Relaxed surfaces of Al2AsSb (Pmc21)

Miller indices refer to the conventional cell with roughly a = 4.2 Å, b = 7.2 Å, c = 6.9 Å. A slab's termination, or an adsorbate's site, needn't be the most stable one. Unless it was free, the lattice is the bulk crystal's, which may come from another functional.

A (010) slab (8 Al, 4 As and 4 Sb atoms), relaxed in r2SCAN+rVV10:
16
Lattice="4.1625 0 0 0 6.866 0 0 0 26.2822" pbc="T T F"
Sb 2.081 4.274 6.87
Al 2.081 6.686 7.768
As 0 1.022 8.351
Al 0 3.582 8.351
Al 0 0.038 10.654
As 0 4.428 10.683
Al 2.081 3.674 11.805
Sb 2.081 1.016 11.93
Sb 2.081 4.449 14.352
Al 2.081 0.241 14.477
As 0 0.995 15.599
Al 0 3.471 15.628
Al 0 0.149 17.931
As 0 4.455 17.931
Al 2.081 3.253 18.514
Sb 2.081 0.841 19.412

A (010) slab (8 Al, 4 As and 4 Sb atoms), relaxed in r2SCAN+rVV10:
16
Lattice="4.1625 0 0 0 6.866 0 0 0 26.5183" pbc="T T F"
As 0 4.301 6.982
Al 0 6.511 7.756
Al 2.081 3.758 8.235
Sb 2.081 1.056 8.433
Sb 2.081 4.417 10.844
Al 2.081 0.209 10.993
As 0 0.998 12.1
Al 0 3.478 12.148
Al 0 0.045 14.37
As 0 4.431 14.419
Al 2.081 3.642 15.525
Sb 2.081 0.984 15.674
Sb 2.081 4.489 18.086
Al 2.081 0.325 18.283
Al 0 3.078 18.762
As 0 0.868 19.536

A (100) slab (12 Al, 6 As and 6 Sb atoms), relaxed in r2SCAN+rVV10 with the first 8 atoms held:
24
Lattice="6.866 0 0 0 7.2197 0 0 0 24.6862" pbc="T T F"
Sb 4.385 1.219 11.302
Al 0.175 1.32 11.302
Al 3.608 5.899 11.302
Sb 0.952 6.001 11.302
As 0.945 2.443 13.384
Al 3.42 2.509 13.384
Al 6.853 4.71 13.384
As 4.378 4.776 13.384
Sb 4.344 1.367 6.831
Sb 0.911 5.852 6.831
Al 6.77 0.89 7.7
Al 3.337 6.329 7.7
Al 3.466 2.447 9.11
Al 0.033 4.773 9.11
As 0.965 2.465 9.249
As 4.398 4.755 9.249
Sb 4.374 1.189 15.504
Al 0.178 1.366 15.487
Al 3.611 5.853 15.487
Sb 0.941 6.031 15.504
Al 3.127 2.883 17.065
Al 6.56 4.337 17.065
As 0.861 2.329 17.639
As 4.294 4.891 17.639

A (110) slab (12 Al, 6 As and 6 Sb atoms), relaxed in r2SCAN+rVV10:
24
Lattice="6.866 0 0 0 8.3337 0 0 0 22.811" pbc="T T F"
Sb 0.853 0.008 6.825
As 0.888 4.163 7.081
Al 3.134 4.254 7.776
Al 3.226 8.203 7.78
Al 0.14 6.191 8.239
Al 0.357 2.143 8.383
Sb 4.507 2.098 8.361
As 4.463 6.192 8.417
As 1.025 2.115 10.795
Al 3.678 6.137 10.8
Sb 1.008 6.246 10.761
Al 3.507 2.18 10.871
Al 0.074 4.074 11.94
Sb 4.441 0.008 12.05
Al 0.245 0.117 12.011
As 4.459 4.14 12.016
As 1.03 0.062 14.394
Al 3.79 4.112 14.428
Sb 1.074 4.157 14.45
Al 3.573 0.064 14.572
Al 6.567 2.001 15.035
Al 6.659 6.385 15.031
As 4.321 2.092 15.729
Sb 4.286 6.246 15.986

A (120) slab (16 Al, 8 As and 8 Sb atoms), relaxed in r2SCAN+rVV10:
32
Lattice="6.866 0 0 0 11.0195 0 0 0 24.224" pbc="T T F"
As 0.946 7.902 7.038
Sb 4.381 5.361 7.34
Al 3.224 7.65 7.749
Sb 0.879 0.926 8.078
Al 6.816 5.998 8.102
Al 0.141 9.471 8.76
As 4.473 9.379 8.939
Al 3.256 0.473 8.961
Al 3.504 4.843 9.81
As 1.011 4.691 9.878
Al 0.282 2.324 10.277
Sb 4.461 2.397 10.28
Al 3.687 8.544 11.173
Sb 1.01 8.662 11.153
Al 0.06 6.214 11.588
As 4.44 6.233 11.652
As 1.007 1.642 12.572
Al 3.493 1.661 12.636
Sb 4.443 10.232 13.071
Al 0.254 10.35 13.051
Sb 1.028 5.478 13.945
Al 3.715 5.551 13.947
As 4.444 3.184 14.346
Al 0.071 3.031 14.414
Al 6.689 7.402 15.263
As 1.04 9.516 15.285
Al 3.574 9.423 15.464
Al 3.383 1.876 16.122
Sb 4.312 6.949 16.146
Al 6.658 0.225 16.475
Sb 0.948 2.514 16.884
As 4.379 10.993 17.186

A (130) slab (20 Al, 10 As and 10 Sb atoms), relaxed in r2SCAN+rVV10:
40
Lattice="6.866 0 0 0 14.4243 0 0 0 22.8161" pbc="T T F"
Sb 0.939 1.461 6.934
Sb 4.383 5.896 6.972
As 0.962 8.416 7.143
As 4.381 13.06 7.068
Al 3.325 0.706 7.691
Al 6.621 13.678 7.665
Al 6.822 6.352 7.839
Al 3.256 8.086 7.799
Al 0.066 9.505 9.149
Sb 1.012 11.994 9.248
Al 3.691 11.983 9.169
Sb 4.458 2.461 9.311
Al 3.516 4.956 9.319
As 4.444 9.606 9.29
Al 0.275 2.396 9.358
As 1.023 4.782 9.382
Al 0.067 5.956 11.343
Al 3.682 8.388 11.335
As 1.011 1.21 11.439
As 4.444 6.007 11.377
Sb 1.006 8.441 11.392
Sb 4.439 13.2 11.424
Al 3.5 1.261 11.473
Al 0.249 13.254 11.481
As 4.456 2.435 13.434
Al 0.082 2.261 13.497
Sb 1.025 4.756 13.505
Al 3.708 4.822 13.458
As 1.011 12.035 13.526
Sb 4.445 9.648 13.568
Al 0.258 9.658 13.648
Al 3.499 12.136 13.667
Al 3.389 0.866 14.977
Al 6.69 13.555 15.017
Al 6.758 6.511 15.125
Al 3.188 7.964 15.151
As 0.948 8.581 15.748
As 4.395 13.226 15.673
Sb 0.95 1.321 15.844
Sb 4.372 5.756 15.882

A (100) slab (24 Al, 12 As and 12 Sb atoms), relaxed in r2SCAN+rVV10:
48
Lattice="6.866 0 0 0 14.4393 0 0 0 26.7674" pbc="T T F"
As 0.944 9.554 7.096
As 4.377 12.105 7.096
Al 3.194 10.116 7.692
Al 6.627 11.543 7.692
Sb 4.303 1.417 8.845
Sb 0.87 5.803 8.845
Al 0.344 8.414 9.199
Sb 4.496 8.383 9.184
Al 3.777 13.245 9.199
Sb 1.063 13.276 9.184
Al 6.679 1.07 9.78
Al 3.246 6.15 9.78
Al 3.494 2.428 11.159
Al 0.061 4.791 11.159
As 1.022 9.638 11.276
Al 3.508 9.738 11.304
Al 0.075 11.921 11.304
As 4.455 12.021 11.276
As 0.994 2.49 11.36
As 4.427 4.73 11.36
Sb 4.437 1.227 13.344
Sb 1.004 5.993 13.344
Al 0.239 8.55 13.345
Al 3.672 13.109 13.345
Al 0.239 1.33 13.422
Al 3.672 5.89 13.422
Sb 4.437 8.446 13.424
Sb 1.004 13.213 13.424
As 0.994 9.709 15.407
As 4.427 11.95 15.407
As 1.022 2.419 15.491
Al 3.508 2.519 15.464
Al 0.075 4.701 15.464
As 4.455 4.801 15.491
Al 3.494 9.648 15.608
Al 0.061 12.011 15.608
Al 6.679 8.289 16.988
Al 3.246 13.37 16.988
Al 0.344 1.194 17.569
Sb 4.496 1.164 17.583
Al 3.777 6.026 17.569
Sb 1.063 6.056 17.583
Sb 4.303 8.637 17.922
Sb 0.87 13.022 17.922
Al 3.194 2.897 19.075
Al 6.627 4.323 19.075
As 0.944 2.335 19.672
As 4.377 4.885 19.672
